Relaxed structures: Im-3m Li(110) on Fm-3m Rh(111)

8 cells of Li(110) on 11 of Rh(111), with [001] along [2-31]; the film is strained by +3.5% and −2.9% in the plane and −1.0% along its normal. The learned potential PET-MAD placed the film on the substrate, for up to three pairs of terminations. DFT then relaxed up to 6 Å on each side of the interface, with the rest of the substrate held and the rest of the film rigid, and the same atoms of each slab alone.

The interface (Li40Rh66), relaxed in r2SCAN+rVV10:
106
Lattice="-1.3416 6.971 0 -9.3909 -2.3237 0 0 0 35.84" pbc="T T F"
Rh -8.047 -1.55 6.707
Rh -9.389 0.774 6.707
Rh -6.706 0.774 6.707
Rh -4.023 0.774 6.707
Rh -1.339 0.774 6.707
Rh -8.047 3.098 6.707
Rh -5.364 3.098 6.707
Rh -2.681 3.098 6.707
Rh -6.706 5.421 6.707
Rh -4.023 5.421 6.707
Rh -1.339 5.421 6.707
Rh -9.39 -0.777 8.846
Rh -6.707 -0.777 8.846
Rh -4.024 -0.777 8.846
Rh -8.049 1.547 8.846
Rh -5.365 1.547 8.846
Rh -2.682 1.547 8.846
Rh -9.39 3.871 8.846
Rh -6.707 3.871 8.846
Rh -4.024 3.871 8.846
Rh -1.341 3.871 8.846
Rh -2.682 6.194 8.846
Rh -9.385 -2.319 11.009
Rh -8.044 0.005 11.009
Rh -5.36 0.005 11.009
Rh -2.677 0.005 11.009
Rh -9.385 2.328 11.009
Rh -6.702 2.328 11.009
Rh -4.019 2.328 11.009
Rh -1.336 2.328 11.009
Rh -8.044 4.652 11.009
Rh -5.36 4.652 11.009
Rh -2.677 4.652 11.009
Rh -8.043 -1.545 13.186
Rh -9.385 0.777 13.185
Rh -6.7 0.773 13.188
Rh -4.016 0.773 13.192
Rh -1.335 0.778 13.186
Rh -8.043 3.099 13.186
Rh -5.359 3.094 13.19
Rh -2.677 3.098 13.185
Rh -6.7 5.422 13.189
Rh -4.018 5.421 13.191
Rh -1.337 5.425 13.184
Rh -9.393 -0.76 15.379
Rh -6.709 -0.777 15.37
Rh -4.014 -0.784 15.381
Rh -5.374 1.532 15.385
Rh -8.048 1.558 15.369
Rh -2.677 1.559 15.372
Rh -9.392 3.885 15.36
Rh -6.695 3.863 15.373
Rh -4.027 3.859 15.373
Rh -1.343 3.893 15.362
Rh -2.679 6.206 15.369
Rh -5.363 -0.054 17.528
Rh -8.051 0.007 17.521
Rh -2.649 0.031 17.508
Rh -4.031 2.287 17.516
Rh -9.416 2.361 17.499
Rh -1.348 2.382 17.511
Rh -8.055 4.64 17.502
Rh -5.34 4.63 17.54
Rh -2.694 4.67 17.517
Rh -9.39 -2.292 17.552
Rh -6.717 2.311 17.55
Li -8.473 1.472 19.647
Li -6.694 3.921 19.636
Li -7.748 -1.431 19.659
Li -5.563 1.184 19.66
Li -1.338 1.222 19.675
Li -3.551 3.402 19.665
Li -1.495 5.444 19.652
Li -4.82 6.103 19.656
Li -5.484 -1.066 22.157
Li -3.446 1.229 22.188
Li -8.804 3.533 22.168
Li -1.42 3.508 22.164
Li -0.735 0.025 22.318
Li -8.136 0.07 22.321
Li -6.122 2.44 22.306
Li -4.115 4.741 22.31
Li -7.797 -1.672 24.757
Li -3.101 -0.511 24.757
Li -5.784 0.651 24.757
Li -8.467 1.813 24.757
Li -1.089 1.813 24.757
Li -3.772 2.975 24.757
Li -6.455 4.137 24.757
Li -1.76 5.298 24.757
Li -5.451 -1.091 27.152
Li -8.134 0.071 27.152
Li -0.756 0.071 27.152
Li -3.439 1.233 27.152
Li -6.122 2.395 27.152
Li -8.805 3.557 27.152
Li -1.427 3.557 27.152
Li -4.11 4.719 27.152
Li -7.806 -1.671 29.492
Li -3.11 -0.509 29.492
Li -5.793 0.653 29.492
Li -8.476 1.814 29.492
Li -1.098 1.814 29.492
Li -3.781 2.976 29.492
Li -6.464 4.138 29.492
Li -1.769 5.3 29.492

The strained slab of Im-3m Li(110) alone (Li40), relaxed in r2SCAN+rVV10:
40
Lattice="-1.3416 6.971 0 -9.3909 -2.3237 0 0 0 23.04" pbc="T T F"
Li -7.806 -1.668 6.632
Li -3.11 -0.506 6.632
Li -5.793 0.656 6.632
Li -8.476 1.818 6.632
Li -1.098 1.818 6.632
Li -3.781 2.98 6.632
Li -6.464 4.141 6.632
Li -1.769 5.303 6.632
Li -5.452 -1.087 9.038
Li -8.135 0.075 9.038
Li -0.756 0.075 9.038
Li -3.439 1.237 9.038
Li -6.123 2.399 9.038
Li -8.806 3.56 9.038
Li -1.427 3.56 9.038
Li -4.11 4.722 9.038
Li -7.796 -1.669 11.517
Li -3.101 -0.507 11.517
Li -5.784 0.655 11.517
Li -8.467 1.817 11.517
Li -1.089 1.817 11.517
Li -3.772 2.979 11.517
Li -6.455 4.141 11.517
Li -1.759 5.302 11.517
Li -5.451 -1.087 13.912
Li -8.134 0.075 13.912
Li -0.756 0.075 13.912
Li -3.439 1.237 13.912
Li -6.122 2.399 13.912
Li -8.805 3.561 13.912
Li -1.426 3.561 13.912
Li -4.109 4.723 13.912
Li -7.805 -1.667 16.252
Li -3.11 -0.505 16.252
Li -5.793 0.656 16.252
Li -8.476 1.818 16.252
Li -1.097 1.818 16.252
Li -3.781 2.98 16.252
Li -6.464 4.142 16.252
Li -1.768 5.304 16.252
